Relaxed structures: P63/mmc Co(0001) on P4/nmm PrOI(001)

10 cells of Co(0001) on 3 of PrOI(001), with [1-100] along [100]; the film is strained by −0.1% and −3.9% in the plane and +2.2% along its normal. The learned potential PET-MAD placed the film on the substrate, for up to three pairs of terminations. DFT then relaxed up to 6 Å on each side of the interface, with the rest of the substrate held and the rest of the film rigid, and the same atoms of each slab alone.

The interface (Co60I12O12Pr12), relaxed in r2SCAN+rVV10:
96
Lattice="4.1046 0 0 0 12.3139 0 0 0 43.2" pbc="T T F"
I 2.054 4.103 7.564
I 2.054 8.208 7.564
I 2.054 12.312 7.564
Pr 0.004 2.047 9.501
Pr 0.004 6.152 9.501
Pr 0.004 10.256 9.501
O 2.055 2.049 10.709
O 0.004 4.103 10.71
O 2.055 6.154 10.709
O 0.004 8.208 10.71
O 2.055 10.258 10.709
O 0.004 12.313 10.71
Pr 2.052 0 11.926
Pr 2.052 4.105 11.926
Pr 2.052 8.209 11.926
I 0 2.052 13.805
I 0 6.157 13.805
I 0 10.262 13.805
I 2.052 0 16.927
I 2.052 4.105 16.927
I 2.052 8.209 16.927
Pr 0 2.052 18.805
Pr 0 6.157 18.805
Pr 0 10.262 18.805
O 4.102 0 19.969
O 2.051 2.054 19.973
O 4.103 4.106 19.974
O 2.051 6.157 19.974
O 4.103 8.21 19.973
O 2.051 10.261 19.973
Pr 2.051 0.001 21.149
Pr 2.049 4.105 21.152
Pr 2.048 8.211 21.151
I 0.007 2.05 22.921
I 4.074 6.16 22.921
I 0 10.269 22.92
Co 0.981 1.146 25.501
Co 3.045 2.385 25.508
Co 3.03 4.838 25.533
Co 0.977 6.073 25.487
Co 3.035 7.312 25.52
Co 3.044 9.762 25.509
Co 0.978 11.002 25.493
Co 0.995 3.616 25.552
Co 0.998 8.533 25.56
Co 3.016 12.232 25.562
Co 3.691 1.151 27.46
Co 1.642 2.373 27.46
Co 3.68 3.61 27.469
Co 1.636 4.849 27.464
Co 3.694 6.075 27.453
Co 1.638 7.297 27.463
Co 3.679 8.537 27.47
Co 1.641 9.777 27.46
Co 3.693 10.996 27.459
Co 1.63 12.23 27.467
Co 0.99 1.147 29.539
Co 3.041 2.38 29.536
Co 0.991 3.612 29.531
Co 3.04 4.842 29.532
Co 0.988 6.074 29.542
Co 3.04 7.306 29.533
Co 0.991 8.536 29.529
Co 3.041 9.767 29.535
Co 0.99 11.001 29.541
Co 3.04 12.231 29.528
Co 3.692 1.148 31.522
Co 1.64 2.379 31.522
Co 3.692 3.611 31.522
Co 1.64 4.842 31.522
Co 3.692 6.074 31.522
Co 1.64 7.305 31.522
Co 3.692 8.536 31.522
Co 1.64 9.768 31.522
Co 3.692 10.999 31.522
Co 1.64 12.231 31.522
Co 0.956 1.148 33.568
Co 3.008 2.379 33.568
Co 0.956 3.611 33.568
Co 3.008 4.842 33.568
Co 0.956 6.074 33.568
Co 3.008 7.305 33.568
Co 0.956 8.536 33.568
Co 3.008 9.768 33.568
Co 0.956 10.999 33.568
Co 3.008 12.231 33.568
Co 3.692 1.148 35.614
Co 1.64 2.379 35.614
Co 3.692 3.611 35.614
Co 1.64 4.842 35.614
Co 3.692 6.074 35.614
Co 1.64 7.305 35.614
Co 3.692 8.536 35.614
Co 1.64 9.768 35.614
Co 3.692 10.999 35.614
Co 1.64 12.231 35.614

The strained slab of P63/mmc Co(0001) alone (Co60), relaxed in r2SCAN+rVV10:
60
Lattice="4.1046 0 0 0 12.3139 0 0 0 24" pbc="T T F"
Co 0.978 1.144 6.991
Co 3.03 2.375 6.991
Co 0.978 3.607 6.991
Co 3.03 4.838 6.991
Co 0.978 6.07 6.991
Co 3.03 7.301 6.991
Co 0.978 8.532 6.991
Co 3.03 9.764 6.991
Co 0.978 10.995 6.991
Co 3.03 12.227 6.991
Co 3.687 1.144 8.946
Co 1.635 2.375 8.946
Co 3.687 3.607 8.946
Co 1.635 4.838 8.946
Co 3.687 6.07 8.946
Co 1.635 7.301 8.946
Co 3.687 8.532 8.946
Co 1.635 9.764 8.946
Co 3.687 10.995 8.946
Co 1.635 12.227 8.946
Co 1.005 1.144 11.027
Co 3.057 2.375 11.027
Co 1.005 3.607 11.027
Co 3.057 4.838 11.027
Co 1.005 6.07 11.027
Co 3.057 7.301 11.027
Co 1.005 8.532 11.027
Co 3.057 9.764 11.027
Co 1.005 10.995 11.027
Co 3.057 12.227 11.027
Co 3.706 1.144 13.023
Co 1.654 2.375 13.023
Co 3.706 3.607 13.023
Co 1.654 4.838 13.023
Co 3.706 6.069 13.023
Co 1.654 7.301 13.023
Co 3.706 8.532 13.023
Co 1.654 9.764 13.023
Co 3.706 10.995 13.023
Co 1.654 12.226 13.023
Co 0.97 1.144 15.069
Co 3.022 2.375 15.069
Co 0.97 3.607 15.069
Co 3.022 4.838 15.069
Co 0.97 6.069 15.069
Co 3.022 7.301 15.069
Co 0.97 8.532 15.069
Co 3.022 9.764 15.069
Co 0.97 10.995 15.069
Co 3.022 12.226 15.069
Co 3.706 1.144 17.115
Co 1.654 2.375 17.115
Co 3.706 3.607 17.115
Co 1.654 4.838 17.115
Co 3.706 6.069 17.115
Co 1.654 7.301 17.115
Co 3.706 8.532 17.115
Co 1.654 9.764 17.115
Co 3.706 10.995 17.115
Co 1.654 12.226 17.115
